Relaxed point defects in Mg2ZnS3 (Cmc21)

Each is one defect in a periodic cell, named by the atoms that it adds and removes. Nearby atoms may have rearranged, and its site needn't be the most stable one. Unless it was free, the lattice is the bulk crystal's, which may come from another functional.

S in place of one Mg atom (Mg23S37Zn12, charge -4), loosely relaxed in r2SCAN+rVV10:
72
Lattice="11.8345 0 0 0 0 12.7307 5.9172 -10.2448 6.3654" pbc="T T T"
S 3.96 -1.178 2.421
S 7.838 -1.263 2.471
S 11.681 -1.276 2.487
Mg 1.932 -2.338 3.17
Zn 5.855 -2.336 3.182
Mg 9.706 -2.6 3.518
S 6.226 -6.537 5.064
S 8.136 -3.996 5.072
S 11.716 -5.803 5.536
S 5.611 -2.253 5.517
S 1.905 -2.137 5.631
S 9.995 -9.04 5.678
S 3.476 -5.57 5.946
S 10.275 -1.996 5.871
Zn 5.759 -4.57 6.15
Mg 7.88 -1.558 6.197
Zn 11.939 -8.044 6.327
Mg 16.194 -7.883 6.259
Mg 9.975 -4.4 6.421
Mg 13.426 -4.377 6.5
Mg 3.845 -1.019 6.461
Zn 12.055 -0.835 6.54
S 5.937 -4.491 8.587
S 7.818 -8.065 8.744
S 11.914 -7.952 8.726
S 7.842 -1.253 8.713
S 15.893 -8.079 8.765
S 9.921 -4.67 8.84
S 11.928 -1.039 8.845
S 13.651 -4.516 8.929
S 3.997 -1.168 8.89
Mg 3.938 -5.713 9.306
Zn 5.995 -9.231 9.489
Mg 13.87 -9.172 9.547
Mg 9.841 -9.077 9.461
Mg 7.809 -5.807 9.466
Zn 5.942 -2.346 9.517
Mg 9.923 -2.292 9.478
Zn 11.837 -5.801 9.61
Mg 1.971 -2.239 9.744
S 4.02 -5.748 11.837
S 5.999 -9.038 11.88
S 9.952 -9.012 11.948
S 11.918 -5.866 11.946
S 7.814 -5.618 11.913
S 9.885 -2.401 11.929
S 5.923 -2.331 11.863
S 13.801 -9.257 12.002
S 1.963 -2.396 12.156
Mg 7.933 -7.891 12.721
Mg 9.91 -4.678 12.691
Zn 5.858 -4.534 12.664
Mg 7.93 -1.18 12.744
Mg 3.958 -1.074 12.713
Zn 11.931 -8.076 12.756
Mg 15.812 -8.038 12.754
Mg 13.902 -4.706 12.84
Zn 11.765 -1.347 12.865
S 5.866 -4.467 14.958
S 7.904 -8.03 15.132
S 11.922 -7.993 15.102
S 9.984 -4.777 15.079
S 15.908 -8.05 15.198
S 13.912 -4.717 15.284
Mg 13.888 -9.186 15.934
Zn 11.918 -5.762 15.913
Mg 9.91 -9.063 16.037
Mg 7.766 -5.701 16.093
Zn 6.021 -9.087 16.172
Mg 4.262 -5.814 16.332
S 6.009 -9.549 18.401
S 13.934 -9.091 18.376

S in place of one Mg atom (Mg23S37Zn12, charge +3, atomic moments summing to 0.7 μB), loosely relaxed in r2SCAN+rVV10:
72
Lattice="11.8345 0 0 0 0 12.7307 5.9172 -10.2448 6.3654" pbc="T T T"
S 4.004 -1.163 2.445
S 11.849 -1.067 2.389
S 7.83 -1.165 2.474
Mg 1.974 -2.278 3.22
Zn 5.924 -2.289 3.177
Mg 9.868 -2.259 3.215
S 7.791 -5.994 5.543
S 11.836 -5.756 5.498
S 5.98 -2.423 5.521
S 3.978 -5.683 5.593
S 9.917 -2.317 5.649
S 1.939 -2.239 5.647
S 7.854 -8.001 6.178
Mg 15.795 -7.952 6.381
Mg 9.935 -4.612 6.417
Mg 13.78 -4.549 6.363
Mg 4.013 -1.196 6.372
Mg 7.896 -1.161 6.384
Zn 11.839 -1.171 6.365
Zn 12.141 -7.746 6.51
Zn 5.692 -4.479 6.473
S 11.836 -7.894 8.744
S 5.895 -4.49 8.739
S 11.839 -1.08 8.713
S 15.844 -8.006 8.787
S 9.925 -4.606 8.822
S 13.734 -4.617 8.794
S 4.016 -1.194 8.823
S 7.821 -1.192 8.817
S 7.816 -7.999 9.171
Mg 1.958 -2.296 9.502
Mg 9.875 -2.262 9.524
Zn 5.831 -9.161 9.595
Mg 9.964 -9.148 9.629
Mg 13.803 -9.101 9.588
Mg 3.936 -5.691 9.579
Zn 11.84 -5.707 9.597
Mg 7.867 -5.565 9.627
Zn 5.925 -2.292 9.572
S 5.889 -9.216 11.916
S 11.827 -5.753 11.915
S 5.889 -2.276 11.906
S 9.968 -9.093 12.047
S 13.748 -9.081 12.018
S 4.03 -5.662 12.005
S 7.826 -5.581 12.042
S 1.917 -2.263 11.954
S 9.952 -2.146 11.978
Mg 7.874 -7.966 12.585
Mg 13.805 -4.595 12.722
Zn 5.882 -4.468 12.739
Mg 9.911 -4.505 12.734
Mg 15.781 -7.975 12.752
Zn 11.87 -7.918 12.757
Mg 3.902 -1.196 12.771
Mg 7.863 -1.158 12.783
Zn 11.893 -1.342 12.866
S 7.814 -7.984 15.027
S 11.846 -7.889 15.103
S 5.889 -4.454 15.079
S 15.834 -8.008 15.213
S 9.937 -4.567 15.186
S 13.731 -4.571 15.157
Zn 5.947 -9.114 15.642
Mg 9.838 -9.084 15.631
Mg 7.866 -5.684 15.65
Mg 13.777 -9.124 15.892
Mg 3.94 -5.661 15.872
Zn 11.845 -5.707 15.878
S 6.2 -9.039 18.184
S 9.601 -8.9 18.259
S 13.758 -9.088 18.351

S in place of one Mg atom (Mg23S37Zn12, charge -1, atomic moments summing to 0.7 μB), relaxed in r2SCAN+rVV10:
72
Lattice="11.8345 0 0 0 0 12.7307 5.9172 -10.2448 6.3654" pbc="T T T"
S 11.828 -1.048 2.334
S 4.026 -1.174 2.416
S 7.842 -1.176 2.444
Zn 5.921 -2.291 3.195
Mg 9.885 -2.281 3.192
Mg 1.97 -2.236 3.16
S 11.877 -5.767 5.538
S 5.931 -2.306 5.531
S 9.966 -9.019 5.603
S 4.016 -5.604 5.625
S 7.793 -5.643 5.566
S 9.916 -2.32 5.633
S 1.928 -2.235 5.609
S 13.879 -9.017 5.679
Zn 11.861 -8.002 6.313
Mg 9.86 -4.678 6.348
Zn 5.961 -4.498 6.329
Mg 15.981 -7.897 6.441
Mg 13.796 -4.554 6.371
Mg 7.901 -1.157 6.38
Zn 11.819 -1.2 6.377
Mg 3.974 -1.146 6.387
S 6.747 -8.08 6.496
S 11.858 -7.891 8.691
S 5.921 -4.449 8.693
S 11.84 -1.119 8.705
S 9.941 -4.598 8.799
S 13.751 -4.582 8.818
S 4.015 -1.156 8.821
S 7.843 -1.151 8.829
S 15.814 -7.998 8.877
S 7.832 -7.971 9.356
Mg 9.924 -9.097 9.525
Mg 3.986 -5.66 9.546
Mg 9.876 -2.288 9.542
Zn 5.872 -9.127 9.63
Mg 13.767 -9.098 9.56
Zn 11.84 -5.738 9.555
Mg 7.867 -5.607 9.587
Mg 1.982 -2.264 9.558
Zn 5.919 -2.285 9.565
S 11.869 -5.774 11.903
S 5.945 -2.302 11.903
S 5.835 -9.262 11.976
S 10.036 -9.111 11.984
S 13.764 -9.082 12.003
S 4.055 -5.636 11.989
S 7.837 -5.545 12.031
S 1.978 -2.261 12
S 9.933 -2.283 11.988
Mg 7.896 -7.978 12.308
Mg 15.787 -7.957 12.726
Mg 13.828 -4.581 12.729
Zn 11.874 -1.256 12.745
Mg 7.909 -1.106 12.728
Mg 4.003 -1.03 12.691
Zn 11.875 -7.953 12.777
Mg 9.919 -4.591 12.764
Zn 5.929 -4.461 12.776
S 7.888 -8.002 14.935
S 11.881 -7.898 15.103
S 5.925 -4.472 15.102
S 15.859 -7.971 15.158
S 9.947 -4.605 15.194
S 13.749 -4.57 15.167
Zn 6.014 -9.102 15.621
Mg 9.878 -9.055 15.949
Mg 3.967 -5.654 15.924
Mg 7.876 -5.746 15.873
Zn 11.857 -5.724 15.946
Mg 13.833 -9.076 15.978
S 5.738 -9.422 18

S in place of one Mg atom (Mg23S37Zn12, charge -3, atomic moments summing to 0.7 μB), loosely relaxed in r2SCAN+rVV10:
72
Lattice="11.8345 0 0 0 0 12.7307 5.9172 -10.2448 6.3654" pbc="T T T"
S 3.974 -1.189 2.414
S 11.722 -1.212 2.44
S 7.832 -1.258 2.489
Mg 1.942 -2.33 3.156
Zn 5.852 -2.331 3.213
Mg 9.767 -2.523 3.381
S 6.539 -6.577 5.221
S 8.049 -4.173 5.189
S 11.778 -5.817 5.537
S 5.626 -2.249 5.54
S 1.885 -2.161 5.616
S 13.881 -9.098 5.659
S 9.954 -9.027 5.674
S 3.629 -5.566 5.847
S 10.167 -2.108 5.768
Mg 7.844 -1.475 6.245
Zn 11.894 -8.054 6.347
Mg 16.044 -7.914 6.328
Zn 5.801 -4.567 6.26
Mg 9.984 -4.511 6.445
Mg 3.83 -1.014 6.446
Mg 13.525 -4.425 6.459
Zn 11.962 -0.92 6.456
S 5.927 -4.497 8.649
S 7.81 -8.059 8.739
S 11.897 -7.951 8.735
S 7.842 -1.239 8.742
S 15.871 -8.06 8.803
S 11.876 -1.098 8.772
S 9.927 -4.674 8.862
S 13.691 -4.546 8.891
S 3.994 -1.173 8.877
Mg 3.952 -5.71 9.426
Zn 5.995 -9.192 9.509
Mg 9.829 -9.083 9.452
Mg 7.82 -5.81 9.484
Zn 5.934 -2.336 9.535
Mg 9.891 -2.312 9.521
Mg 13.844 -9.165 9.569
Zn 11.856 -5.795 9.608
Mg 1.96 -2.253 9.686
S 5.948 -9.078 11.887
S 9.947 -9.012 11.933
S 11.917 -5.844 11.945
S 4.017 -5.711 11.905
S 7.815 -5.617 11.933
S 5.916 -2.329 11.88
S 13.785 -9.226 12.022
S 9.903 -2.357 11.966
S 1.929 -2.332 12.108
Mg 7.911 -7.918 12.676
Mg 9.913 -4.659 12.698
Zn 5.879 -4.522 12.698
Mg 3.952 -1.064 12.703
Zn 11.903 -8.05 12.766
Mg 15.791 -8.012 12.762
Mg 13.871 -4.646 12.838
Mg 7.912 -1.184 12.76
Zn 11.786 -1.231 12.831
S 5.943 -4.473 15.002
S 7.889 -8.066 15.088
S 11.908 -7.983 15.109
S 10.001 -4.75 15.104
S 15.908 -8.034 15.206
S 13.923 -4.7 15.273
Mg 13.874 -9.167 15.945
Zn 11.945 -5.762 15.914
Zn 5.997 -9.159 16.025
Mg 9.901 -9.075 16.031
Mg 7.852 -5.757 16.029
Mg 4.33 -5.814 16.268
S 5.924 -9.414 18.286

S in place of one Zn atom (Mg24S37Zn11, charge +4), loosely relaxed in r2SCAN+rVV10:
72
Lattice="11.8345 0 0 0 0 12.7307 5.9172 -10.2448 6.3654" pbc="T T T"
S 4.02 -1.179 2.402
S 7.81 -1.171 2.4
S 11.828 -0.751 2.451
Zn 5.916 -2.314 3.2
Mg 2.106 -2.305 3.265
Mg 9.717 -2.31 3.263
S 11.839 -5.751 5.535
S 5.924 -2.334 5.52
S 4.025 -5.652 5.633
S 7.817 -5.655 5.636
S 9.939 -9.063 5.664
S 13.734 -9.059 5.667
S 1.953 -2.246 5.659
S 9.886 -2.249 5.656
Mg 7.871 -7.986 6.116
Mg 15.808 -7.984 6.089
Zn 5.923 -4.499 6.335
Zn 11.833 -7.901 6.365
Mg 9.879 -4.608 6.363
Mg 13.798 -4.607 6.365
Mg 4.011 -1.158 6.433
Mg 7.835 -1.152 6.431
Zn 11.835 -1.44 6.455
S 11.832 -7.876 8.708
S 5.913 -4.449 8.672
S 11.833 -1.073 8.71
S 13.747 -4.652 8.804
S 9.922 -4.648 8.804
S 4.009 -1.165 8.849
S 7.821 -1.163 8.845
S 7.598 -8.104 8.885
S 16.082 -8.119 8.888
Mg 1.987 -2.305 9.511
Mg 9.843 -2.301 9.513
Mg 10.021 -9.199 9.603
Mg 13.647 -9.192 9.607
S 5.926 -9.122 9.583
Zn 11.832 -5.72 9.608
Mg 4.002 -5.476 9.641
Mg 7.831 -5.46 9.646
Zn 5.915 -2.28 9.563
S 5.922 -9.175 11.652
S 11.838 -5.78 11.915
S 5.925 -2.373 11.886
S 9.949 -9.097 11.991
S 13.737 -9.09 11.995
S 4.027 -5.637 12.022
S 7.819 -5.632 12.026
S 1.945 -2.269 11.979
S 9.905 -2.267 11.981
Zn 11.844 -1.176 12.208
Mg 13.769 -4.583 12.749
Mg 3.999 -1.154 12.69
Mg 7.849 -1.15 12.689
Mg 8.049 -7.885 12.768
Zn 11.84 -7.933 12.771
Mg 15.635 -7.882 12.783
Mg 9.911 -4.581 12.755
Zn 5.921 -4.494 12.808
S 11.829 -7.883 15.09
S 5.914 -4.476 15.114
S 7.829 -7.997 15.158
S 15.833 -7.999 15.177
S 9.958 -4.55 15.189
S 13.706 -4.543 15.182
Zn 5.919 -9.104 15.835
Mg 9.896 -9.092 15.931
Mg 13.759 -9.092 15.934
Mg 7.883 -5.65 15.905
Zn 11.836 -5.724 15.943
Mg 3.943 -5.645 15.904
S 5.926 -9.198 18.193

Mg in place of one S atom (Mg25S35Zn12, charge +2), relaxed in r2SCAN+rVV10:
72
Lattice="11.8345 0 0 0 0 12.7307 5.9172 -10.2448 6.3654" pbc="T T T"
S 11.836 -1.04 2.443
S 4.015 -1.187 2.47
S 7.82 -1.181 2.461
Mg 2.009 -2.299 3.232
Zn 5.921 -2.32 3.216
Mg 9.826 -2.282 3.245
S 5.919 -2.338 5.548
S 11.832 -5.739 5.566
S 9.96 -9.098 5.676
S 13.702 -9.092 5.656
S 3.981 -5.574 5.661
S 7.845 -5.59 5.683
S 1.853 -2.121 5.666
S 9.974 -2.135 5.677
Mg 8.006 -7.891 6.322
Mg 15.636 -7.867 6.323
Zn 11.835 -7.907 6.415
Zn 5.914 -4.493 6.417
Mg 9.915 -4.487 6.406
Mg 13.746 -4.477 6.395
Mg 3.975 -1.153 6.4
Mg 7.859 -1.15 6.399
Zn 11.824 -0.842 6.433
Zn 5.874 -9.112 7.952
S 5.912 -4.501 8.746
S 11.831 -7.88 8.75
S 9.913 -4.603 8.848
S 13.74 -4.594 8.837
S 4.019 -1.184 8.84
S 7.814 -1.177 8.836
S 11.831 -1.047 8.771
S 7.743 -8.085 8.911
S 15.883 -8.058 8.88
Mg 9.924 -9.13 9.574
Mg 13.743 -9.13 9.578
Mg 3.962 -5.659 9.583
Mg 7.856 -5.666 9.594
Zn 11.83 -5.704 9.604
Mg 1.976 -2.272 9.563
Zn 5.92 -2.32 9.582
Mg 9.851 -2.274 9.562
Mg 6.039 -9.38 10.595
S 11.835 -5.765 11.932
S 5.924 -2.398 11.916
S 9.908 -9.071 12.017
S 13.759 -9.07 12.019
S 4.044 -5.75 12.025
S 7.806 -5.738 12.038
S 1.945 -2.275 12.021
S 9.906 -2.265 12.02
Zn 11.847 -1.268 12.672
Mg 15.793 -8.038 12.841
Zn 11.836 -7.931 12.77
Zn 5.919 -4.559 12.777
Mg 9.867 -4.606 12.767
Mg 13.815 -4.623 12.754
Mg 4 -1.182 12.766
Mg 7.846 -1.173 12.757
Mg 7.925 -8.001 12.9
S 11.823 -7.886 15.105
S 5.913 -4.492 15.109
S 9.93 -4.578 15.21
S 13.733 -4.587 15.195
S 7.834 -7.996 15.313
S 15.837 -8.005 15.27
Zn 5.912 -9.124 15.858
Mg 13.746 -9.113 15.944
Mg 3.952 -5.644 15.949
Mg 9.92 -9.124 15.965
Zn 11.831 -5.716 15.963
Mg 7.874 -5.629 15.971
S 5.91 -9.145 18.39

Mg in place of one S atom (Mg25S35Zn12, charge +4), loosely relaxed in r2SCAN+rVV10:
72
Lattice="11.8345 0 0 0 0 12.7307 5.9172 -10.2448 6.3654" pbc="T T T"
S 11.75 -1.138 2.321
S 4.019 -1.16 2.42
S 7.695 -1.103 2.481
Zn 5.801 -2.5 3.052
Mg 1.954 -2.263 3.127
Mg 9.769 -2.279 3.254
S 5.805 -2.236 5.427
Mg 7.805 -8.017 5.475
S 3.97 -5.64 5.541
S 1.821 -2.252 5.547
S 11.774 -5.788 5.606
S 7.745 -5.626 5.634
S 9.844 -2.298 5.69
S 13.676 -9.078 5.758
Mg 15.78 -7.945 6.266
Mg 13.759 -4.563 6.276
Zn 5.826 -4.487 6.279
Mg 3.794 -1.181 6.346
Zn 11.771 -1.191 6.34
Zn 11.726 -7.952 6.414
Mg 9.805 -4.632 6.432
Mg 7.811 -1.199 6.391
S 5.858 -4.384 8.615
S 15.987 -7.907 8.714
S 13.842 -4.526 8.734
S 3.91 -1.066 8.746
S 11.894 -1.08 8.656
S 11.666 -7.882 8.818
S 9.859 -4.73 8.946
S 7.829 -1.278 8.85
Mg 13.901 -8.915 9.265
Zn 5.73 -2.199 9.412
Mg 4.021 -5.623 9.545
Zn 12.075 -5.632 9.497
Mg 10.015 -2.249 9.484
Mg 1.961 -2.241 9.586
Zn 5.49 -9.425 9.702
Mg 7.707 -4.2 10.097
Mg 11.357 -10.016 10.222
Mg 9.818 -6.876 10.492
S 13.553 -9.16 11.781
S 5.97 -2.504 11.786
S 5.83 -9.214 11.92
S 9.848 -8.982 11.94
S 7.934 -5.797 11.928
S 11.756 -5.805 11.865
S 9.839 -2.318 11.933
S 3.936 -5.759 11.959
S 1.888 -2.28 12.011
Mg 15.63 -8.081 12.696
Zn 5.792 -4.637 12.718
Mg 13.769 -4.589 12.741
Mg 3.98 -1.221 12.714
Zn 11.78 -1.191 12.706
Zn 11.846 -7.955 12.847
Mg 7.83 -1.18 12.753
Mg 7.734 -8.072 12.905
Mg 9.894 -4.54 12.88
S 5.886 -4.618 15.003
S 15.739 -8.097 15.126
S 11.889 -7.895 15.119
S 13.695 -4.598 15.156
S 9.925 -4.589 15.256
S 7.784 -8.008 15.354
Mg 3.876 -5.76 15.844
Zn 5.774 -9.205 15.895
Mg 9.945 -9.055 15.92
Mg 7.869 -5.62 15.932
Mg 13.759 -9.184 16.034
Zn 11.84 -5.717 16.005
S 5.794 -9.283 18.223
S 9.91 -9.143 18.353

Mg in place of one S atom (Mg25S35Zn12, charge -2), relaxed in r2SCAN+rVV10:
72
Lattice="11.8345 0 0 0 0 12.7307 5.9172 -10.2448 6.3654" pbc="T T T"
S 7.883 -1.208 2.339
S 11.9 -1.196 2.288
S 4.076 -1.159 2.467
Mg 2.023 -2.297 3.161
Zn 6.008 -2.269 3.246
Mg 9.923 -2.272 3.163
S 11.86 -5.755 5.475
S 10.007 -2.32 5.569
S 6.135 -2.199 5.573
S 1.949 -2.131 5.58
S 7.812 -5.678 5.66
S 4.028 -5.469 5.683
Mg 11.781 -0.562 5.905
Mg 15.826 -7.928 6.073
Zn 11.79 -7.925 6.332
Mg 9.881 -4.584 6.344
Mg 13.752 -4.441 6.329
Mg 4.056 -1.113 6.298
Zn 5.989 -4.371 6.386
Mg 8.295 -0.77 6.387
Mg 7.92 -7.998 6.461
S 15.757 -7.954 8.585
S 11.671 -7.84 8.644
S 5.942 -4.478 8.722
S 11.855 -1.008 8.732
S 9.867 -4.594 8.795
S 13.692 -4.541 8.771
S 4.052 -1.177 8.769
S 7.839 -1.158 8.808
S 7.731 -8.07 8.868
Mg 13.692 -9.067 9.202
Mg 3.931 -5.678 9.4
Zn 11.794 -5.689 9.531
Zn 5.944 -2.306 9.546
Mg 1.977 -2.219 9.506
Mg 9.91 -2.247 9.49
Mg 9.792 -9.079 9.637
Mg 7.843 -5.759 9.588
Zn 5.777 -9.321 9.832
S 13.501 -8.977 11.608
Mg 15.931 -8.367 11.631
S 4.052 -5.844 11.873
S 11.81 -5.716 11.867
S 5.914 -2.412 11.889
S 9.942 -2.288 11.936
S 7.802 -5.773 12.03
S 2.009 -2.344 11.951
S 9.744 -9.009 12.068
Zn 11.721 -7.926 12.631
Mg 13.876 -4.698 12.654
Zn 5.902 -4.63 12.68
Mg 9.823 -4.604 12.706
Zn 11.905 -1.281 12.731
Mg 7.889 -1.204 12.651
Mg 4.001 -1.178 12.755
Mg 7.398 -8.165 12.875
Zn 16.535 -9.231 13.902
S 11.943 -7.905 15.003
S 9.952 -4.607 15.142
S 13.811 -4.618 15.11
S 5.96 -4.447 15.056
S 7.981 -7.953 15.324
Mg 10.006 -9.098 15.885
Mg 13.864 -9.099 15.92
S 15.99 -7.959 15.852
Zn 11.873 -5.73 15.857
Mg 4.032 -5.569 15.98
Mg 7.902 -5.645 15.953
Zn 6.223 -9.171 16.18
S 9.931 -9.116 18.334
S 6.027 -9.291 18.449
S 13.684 -9.103 18.381

Mg in place of one S atom (Mg25S35Zn12, charge -4), relaxed in r2SCAN+rVV10:
72
Lattice="11.8345 0 0 0 0 12.7307 5.9172 -10.2448 6.3654" pbc="T T T"
S 7.878 -1.053 2.399
S 11.869 -1.332 2.461
S 3.971 -1.228 2.518
Mg 9.79 -2.392 3.131
Zn 5.984 -2.197 3.173
Mg 1.988 -2.419 3.44
S 4.249 -5.626 5.236
S 6.037 -2.251 5.502
S 7.921 -5.685 5.648
S 10.001 -2.237 5.551
S 9.926 -9.057 5.691
S 11.934 -5.811 5.658
S 2.241 -2.786 5.828
Mg 15.772 -7.939 5.89
Zn 5.98 -4.478 6.257
Mg 8.017 -1.051 6.265
Mg 9.971 -4.536 6.399
Mg 3.978 -1.187 6.353
Zn 0.876 -0.831 6.442
Mg 7.866 -7.993 6.506
Zn 11.916 -7.992 6.517
Mg 14.123 -5.135 6.735
S 14.971 -7.242 7.968
S 5.854 -4.334 8.587
S 7.901 -1.2 8.73
S 11.852 -8.016 8.847
S 9.799 -4.692 8.844
S 4.009 -1.102 8.832
S 11.824 -1.099 8.756
S 7.772 -8.146 8.89
S 13.679 -4.484 9.107
Mg 9.909 -2.36 9.543
Zn 5.945 -2.225 9.506
Mg 9.844 -9.108 9.624
Mg 14.392 -8.928 9.643
Mg 7.581 -5.81 9.598
Zn 11.78 -5.788 9.559
Mg 4.044 -5.706 9.638
Mg 1.949 -2.175 9.624
Zn 5.575 -7.674 10.361
Mg 17.102 -10.211 10.864
S 11.759 -5.756 11.928
S 5.924 -2.303 11.867
S 7.871 -5.64 12.03
S 9.953 -2.248 12.014
S 9.785 -9.073 12.06
S 13.717 -8.93 12.086
S 1.919 -2.154 12.066
S 3.922 -5.494 12.196
Mg 7.353 -8.208 12.547
Mg 16.043 -7.967 12.593
Zn 11.709 -7.953 12.741
Zn 5.975 -4.522 12.68
Mg 13.665 -4.491 12.725
Mg 7.895 -1.133 12.698
Mg 9.854 -4.572 12.789
Mg 3.984 -1.132 12.808
Zn 11.834 -1.112 12.887
S 6.036 -4.379 15.029
S 7.765 -8.039 15.119
S 15.858 -8.041 15.149
S 11.756 -7.895 15.109
S 9.909 -4.718 15.233
S 13.682 -4.635 15.16
Mg 4.014 -5.636 15.567
Mg 13.756 -9.108 15.724
Zn 5.924 -9.185 15.947
Mg 7.825 -5.762 15.931
Mg 9.807 -9.049 15.968
Zn 11.865 -5.764 16.058
S 13.67 -9.153 18.146
S 5.954 -9.219 18.303

Mg in place of one S atom (Mg25S35Zn12, charge +3, atomic moments summing to 0.2 μB), relaxed in r2SCAN+rVV10:
72
Lattice="11.8345 0 0 0 0 12.7307 5.9172 -10.2448 6.3654" pbc="T T T"
S 11.782 -1.11 2.314
S 4.034 -1.202 2.428
S 7.71 -1.098 2.471
Zn 5.836 -2.524 3.061
Mg 1.952 -2.267 3.154
Mg 9.798 -2.27 3.226
S 5.808 -2.237 5.436
S 3.968 -5.635 5.544
S 11.774 -5.797 5.572
S 1.836 -2.257 5.583
S 9.88 -9.1 5.686
S 13.705 -9.081 5.712
S 7.749 -5.671 5.697
S 9.865 -2.272 5.67
Mg 15.813 -7.955 6.244
Mg 13.747 -4.582 6.308
Zn 5.832 -4.487 6.285
Mg 3.803 -1.127 6.35
Mg 7.842 -7.998 6.434
Zn 11.766 -7.96 6.399
Mg 9.82 -4.606 6.393
Mg 7.82 -1.194 6.379
Zn 11.791 -1.155 6.355
S 5.779 -4.351 8.614
S 16.006 -7.895 8.699
S 11.884 -1.04 8.681
S 11.709 -7.905 8.801
S 13.748 -4.575 8.77
S 7.832 -1.3 8.841
S 3.904 -1.037 8.767
S 9.85 -4.714 8.891
Mg 13.955 -8.927 9.327
Zn 5.719 -2.178 9.45
Mg 10.026 -2.243 9.509
Zn 5.7 -9.307 9.617
Zn 11.953 -5.662 9.624
Mg 3.966 -5.624 9.563
Mg 1.951 -2.261 9.562
Mg 9.346 -7.273 9.821
Mg 7.698 -4.239 9.999
Mg 11.382 -10.027 10.183
S 13.554 -9.142 11.814
S 9.843 -8.976 11.823
S 5.962 -2.487 11.811
S 5.822 -9.206 11.881
S 7.886 -5.769 11.856
S 11.809 -5.773 11.928
S 3.951 -5.743 11.984
S 1.913 -2.268 11.995
S 9.872 -2.31 11.957
Mg 15.647 -8.065 12.717
Zn 5.866 -4.671 12.711
Mg 3.991 -1.205 12.719
Mg 7.844 -1.178 12.735
Zn 11.814 -1.157 12.693
Mg 7.746 -8.043 12.78
Zn 11.772 -7.921 12.804
Mg 9.873 -4.598 12.823
Mg 13.778 -4.571 12.761
S 5.922 -4.638 15.018
S 11.821 -7.925 15.103
S 15.757 -8.108 15.157
S 7.782 -7.989 15.175
S 9.891 -4.597 15.233
S 13.702 -4.598 15.181
Mg 3.893 -5.758 15.843
Zn 5.883 -9.125 15.926
Mg 13.733 -9.179 15.989
Mg 9.828 -9.01 15.981
Mg 7.875 -5.714 15.991
Zn 11.82 -5.731 15.957
S 5.924 -9.213 18.266

Mg in place of one S atom (Mg25S35Zn12, charge +1, atomic moments summing to 0.3 μB), relaxed in r2SCAN+rVV10:
72
Lattice="11.8345 0 0 0 0 12.7307 5.9172 -10.2448 6.3654" pbc="T T T"
S 4.001 -1.163 2.476
S 7.808 -1.19 2.466
S 11.838 -1.017 2.478
Zn 5.901 -2.312 3.228
Mg 1.996 -2.28 3.27
Mg 9.822 -2.281 3.267
S 11.837 -5.742 5.57
S 7.788 -5.607 5.628
S 5.827 -2.331 5.558
S 5.914 -9.154 5.696
S 3.935 -5.559 5.652
S 9.833 -2.287 5.686
S 1.719 -2.034 5.686
Mg 8.019 -7.9 6.262
Mg 15.645 -7.863 6.327
Zn 11.854 -7.912 6.41
Mg 9.864 -4.58 6.411
Zn 5.875 -4.495 6.408
Mg 13.715 -4.405 6.392
Mg 7.799 -1.175 6.392
Mg 3.876 -1.115 6.384
Zn 11.482 -0.748 6.487
Zn 5.924 -9.07 8.039
S 11.867 -7.884 8.746
S 5.915 -4.502 8.742
S 7.853 -8.023 8.772
S 15.876 -8.032 8.839
S 13.77 -4.588 8.841
S 3.993 -1.185 8.828
S 7.797 -1.191 8.841
S 11.8 -1.068 8.828
S 9.926 -4.618 8.853
Mg 9.943 -9.1 9.59
Mg 13.782 -9.134 9.59
Mg 3.982 -5.679 9.617
Mg 7.862 -5.67 9.597
Zn 11.858 -5.704 9.596
Mg 1.953 -2.27 9.582
Zn 5.891 -2.319 9.58
Mg 9.836 -2.292 9.584
Mg 6.238 -9.415 10.77
S 11.888 -5.76 11.926
S 5.893 -2.397 11.917
S 13.788 -9.092 12.024
S 9.966 -9.032 12.026
S 7.874 -5.602 12.032
S 1.946 -2.29 12.044
S 9.915 -2.244 12.041
S 4.072 -5.858 12.056
Zn 11.855 -1.255 12.72
Mg 15.969 -8.273 12.815
Mg 7.906 -7.924 12.753
Zn 11.903 -7.934 12.763
Mg 13.881 -4.655 12.768
Zn 5.901 -4.58 12.755
Mg 9.943 -4.575 12.77
Mg 3.985 -1.157 12.765
Mg 7.833 -1.19 12.762
S 11.855 -7.878 15.102
S 5.907 -4.477 15.095
S 7.824 -7.999 15.221
S 9.947 -4.576 15.207
S 13.745 -4.57 15.211
S 15.853 -8.011 15.269
Zn 5.922 -9.131 15.887
Mg 9.914 -9.105 15.898
Mg 13.772 -9.12 15.938
Mg 3.961 -5.657 15.939
Mg 7.874 -5.641 15.914
Zn 11.844 -5.712 15.965
S 9.988 -9.092 18.345
S 13.714 -9.107 18.383
